Relaxed point defects in Sc3C8Zr6 (P3m1)

Each is one defect in a periodic cell, named by the atoms that it adds and removes. Nearby atoms may have rearranged, and its site needn't be the most stable one. Unless it was free, the lattice is the bulk crystal's, which may come from another functional.

One interstitial He atom (C32HeSc12Zr24, net moment 1.4 μB), relaxed in r2SCAN with the lattice free:
69
Lattice="3.3411 5.787 0 0 -11.5739 0 0 23.1479 -24.7081" pbc="T T T"
C 0.002 13.503 -23.397
C 1.672 16.396 -23.397
C 0.002 19.289 -23.398
C 1.673 22.183 -23.397
Zr 0.002 9.645 -22.033
Zr 1.672 12.538 -22.033
Zr 0.002 15.431 -22.033
Zr 1.673 18.325 -22.033
C 0.002 11.573 -20.69
C 1.673 14.466 -20.689
C 0.002 17.361 -20.689
C 1.672 20.253 -20.689
Zr 0.002 7.715 -19.294
Zr 1.671 10.61 -19.293
Zr 0.002 13.501 -19.293
Zr 1.674 16.396 -19.293
C 0.002 9.647 -17.992
C 1.67 12.537 -17.992
C 0.002 15.431 -17.992
C 1.675 18.323 -17.992
Sc 0.002 5.78 -16.632
Sc 1.678 8.683 -16.632
Sc 0.002 11.573 -16.606
Sc 1.667 14.47 -16.632
C 0.002 7.715 -15.207
C 1.67 10.61 -15.123
C 0.002 13.5 -15.123
C 1.675 16.397 -15.123
Sc 1.63 6.776 -14.158
Sc 0.002 9.595 -14.158
Sc 1.715 12.562 -14.158
Sc 0.002 3.857 -14.095
He 0.002 -0.001 -11.937
Sc 0.002 7.715 -10.757
Sc 0.002 1.985 -10.707
Sc 1.623 4.793 -10.707
Sc 1.722 10.58 -10.707
C 0.002 -1.923 -9.625
C 1.667 0.961 -9.625
C 0.002 3.857 -9.572
C 1.678 6.748 -9.625
Zr 0.002 -0.001 -8.163
Zr 1.676 2.891 -8.136
Zr 0.002 5.79 -8.136
Zr 1.669 8.678 -8.136
C 0.002 -3.859 -6.855
C 1.673 -0.965 -6.853
C 0.002 1.928 -6.853
C 1.673 4.822 -6.853
Zr 0.002 -1.927 -5.45
Zr 1.67 0.962 -5.45
Zr 1.675 6.749 -5.45
Zr 0.002 3.857 -5.45
C 0.002 -5.787 -4.123
C 1.672 -2.894 -4.123
C 0.002 -0.001 -4.125
C 1.673 2.893 -4.123
Zr 0.002 -3.859 -2.753
Zr 1.673 -0.965 -2.751
Zr 0.002 1.929 -2.751
Zr 1.672 4.822 -2.751
C 0.002 -7.717 -1.404
C 1.673 -4.823 -1.403
C 0.002 -1.929 -1.403
C 1.672 0.964 -1.403
Zr 0.002 -5.787 -0.044
Zr 1.672 -2.894 -0.044
Zr 0.002 -0.001 -0.044
Zr 1.673 2.893 -0.044
